KLiZnSe2 (I-4m2)

This crystal was derived from KLiMgSe2 (I-4m2; itself a constructed crystal) by replacing Mg by Zn.

VASP relaxed the cell in r2SCAN, with PBE PAW potentials (Li_sv, K_sv, Zn, Se), a 520 eV cutoff, Gaussian smearing of 0.02 eV. That geometry also served for G0W0@r2SCAN (VASP).

Computing times, on virtual CPUs of a shared AMD EPYC server
Method | k-points | One run
r2SCAN (VASP) | 6×6×6 | not given
r2SCAN+D3(BJ) (GPAW) | 6×6×6 | 5.9 min on 2 CPUs
MVS (VASP) | 6×6×6 | not given
r2SCAN0 (VASP) | 4×4×4 | not given
HSE06 (VASP) | 4×4×4 | not given
G0W0@r2SCAN (VASP) | 3×3×3 | not given
evGW0@r2SCAN (VASP) | 3×3×3 | not given
RPA@r2SCAN (VASP) | n/a | not given
One run is the wall time to compute the 5-atom cell from scratch, at fixed geometry with those k-points, plus any analysis of its bands, orbitals and charges, which differs between methods. The RPA's time for a cell covers about twenty starts of its program, on the primitive cell and several k-meshes, which count as one run.

The G0W0@r2SCAN gap is rough, as its basis and k-mesh aren't fully converged. For the thermal conductivity, force constants were fitted to randomly displaced supercells, with k-meshes of their own, for the phonons' Boltzmann equation with three-phonon, four-phonon and isotope scattering. The crystal is perfect, ordered and at its 0 K volume, and conduction and scattering by electrons are left out. With r2SCAN or PBEsol, half of about 90 measured crystals came within a fifth and nine in ten within a factor of 2, not counting the softest and most anharmonic, for which no value is given. Heat that tunnels between modes is added, by Wigner's formula. Where no program gave Born charges under r2SCAN, PBEsol's were used, which in eleven tests changed a value by up to 4%. A random alloy can conduct several times less than an ordered one, and tens of times less if its masses differ widely. A learned potential lacks long-range dipole forces, and is typically 10 to 25% from DFT.

The crystal is tetragonal (I-4m2). Its primitive cell in JSON:
{"lattice_angstrom": [[0.0, -4.1008, 0.0], [-4.1008, 0.0, 0.0], [2.0504, -2.0504, -6.8986]], "species": ["Li", "Zn", "K", "Se", "Se"], "fractional": [[0.25, 0.25, 0.5], [0.75, 0.75, 0.5], [0.0, 0.0, 0.0], [0.3551, 0.6449, 0.2898], [0.6449, 0.3551, 0.7102]]}

Property | Method and value
Band gap (eV) | r2SCAN gives 2.43, G0W0@r2SCAN gives 3.39
Formation energy (eV/atom) | r2SCAN gives −1.252
Volume per atom (Å³) | r2SCAN gives 23.20
Mean lattice thermal conductivity at 300 K (W/(m K)) | r2SCAN gives 2.41

In r2SCAN the gap is nearly direct; the valence edge is mainly Se p; the conduction edge is mainly Zn s and Se s. The self-consistent evGW0@r2SCAN in the program VASP gives a band gap of 3.55 eV.

At 0 K, PBEsol in the program VASP finds no imaginary vibration at the zone centre. The RPA's numerical error is about 5 meV per atom in a crystal with a clear gap and 15 in one without, or at times three times that, so it doesn't resolve smaller differences. In RPA@r2SCAN (VASP), at the r2SCAN geometry, this crystal's formation energy from the elements is −1.263 eV/atom.